Relaxed crystal structures

Y2ZrO4S (R-3m), relaxed in r2SCAN:
{"group": "R-3m", "cell": {"a": 3.738, "c": 28.351}, "sites": [["Y", "6c", 0, 0, 0.267], ["Zr", "3b", 0, 0, 0.5], ["O", "6c", 0, 0, 0.4217], ["O", "6c", 0, 0, 0.1892], ["S", "3a", 0, 0, 0]]}

Y2ZrBe4S (R-3m), relaxed in r2SCAN:
{"group": "R-3m", "cell": {"a": 3.965, "c": 29.18}, "sites": [["Y", "6c", 0, 0, 0.3869], ["Zr", "3b", 0, 0, 0.5], ["Be", "6c", 0, 0, 0.1228], ["Be", "6c", 0, 0, 0.2126], ["S", "3a", 0, 0, 0]]}

Y2Be7S (R32), relaxed in r2SCAN:
{"group": "R32", "cell": {"a": 3.875, "c": 32.01}, "sites": [["Y", "6c", 0, 0, 0.3886], ["Be", "9e", 0.3434, 0, 0.5], ["Be", "6c", 0, 0, 0.1117], ["Be", "6c", 0, 0, 0.2223], ["S", "3a", 0, 0, 0]]}

Y2Be2S (R-3m), relaxed in r2SCAN:
{"group": "R-3m", "cell": {"a": 3.83, "c": 22.063}, "sites": [["Y", "6c", 0, 0, 0.4111], ["Be", "6c", 0, 0, 0.1685], ["S", "3a", 0, 0, 0]]}

Y2NbBe4S (R-3m), relaxed in r2SCAN:
{"group": "R-3m", "cell": {"a": 3.863, "c": 29.147}, "sites": [["Y", "6c", 0, 0, 0.3887], ["Nb", "3b", 0, 0, 0.5], ["Be", "6c", 0, 0, 0.1256], ["Be", "6c", 0, 0, 0.2097], ["S", "3a", 0, 0, 0]]}

Y2MoBe4S (R-3m), relaxed in r2SCAN:
{"group": "R-3m", "cell": {"a": 3.823, "c": 28.903}, "sites": [["Y", "6c", 0, 0, 0.3897], ["Mo", "3b", 0, 0, 0.5], ["Be", "6c", 0, 0, 0.1284], ["Be", "6c", 0, 0, 0.2079], ["S", "3a", 0, 0, 0]]}

Y2NbBe4S (P-6m2), relaxed in r2SCAN:
{"group": "P-6m2", "cell": {"a": 3.834, "c": 10.029}, "sites": [["Y", "2g", 0, 0, 0.1773], ["Nb", "1b", 0, 0, 0.5], ["Be", "2h", "1/3", "2/3", 0.3788], ["Be", "2i", "2/3", "1/3", 0.3746], ["S", "1c", "1/3", "2/3", 0]]}

Y2MgBe4S (R-3m), relaxed in r2SCAN:
{"group": "R-3m", "cell": {"a": 3.9, "c": 29.177}, "sites": [["Y", "6c", 0, 0, 0.3898], ["Mg", "3b", 0, 0, 0.5], ["Be", "6c", 0, 0, 0.1255], ["Be", "6c", 0, 0, 0.2106], ["S", "3a", 0, 0, 0]]}

Y2NbBe4S (P3m1), relaxed in r2SCAN:
{"group": "P3m1", "cell": {"a": 4.126, "c": 9.109}, "sites": [["S", "1b", "1/3", "2/3", 0], ["Y", "1a", 0, 0, 0.1769], ["Be", "3d", 0.4983, 0.5017, 0.3995], ["Nb", "1a", 0, 0, 0.5612], ["Be", "1b", "1/3", "2/3", 0.6108], ["Y", "1c", "2/3", "1/3", 0.8097]]}

Y2NbBe4S (R3m), relaxed in r2SCAN:
{"group": "R3m", "cell": {"a": 3.689, "c": 32.545}, "sites": [["S", "3a", 0, 0, 0], ["Y", "3a", 0, 0, 0.3854], ["Y", "3a", 0, 0, 0.5127], ["Nb", "3a", 0, 0, 0.6245], ["Be", "3a", 0, 0, 0.1153], ["Be", "3a", 0, 0, 0.7809], ["Be", "3a", 0, 0, 0.2435], ["Be", "3a", 0, 0, 0.9097]]}
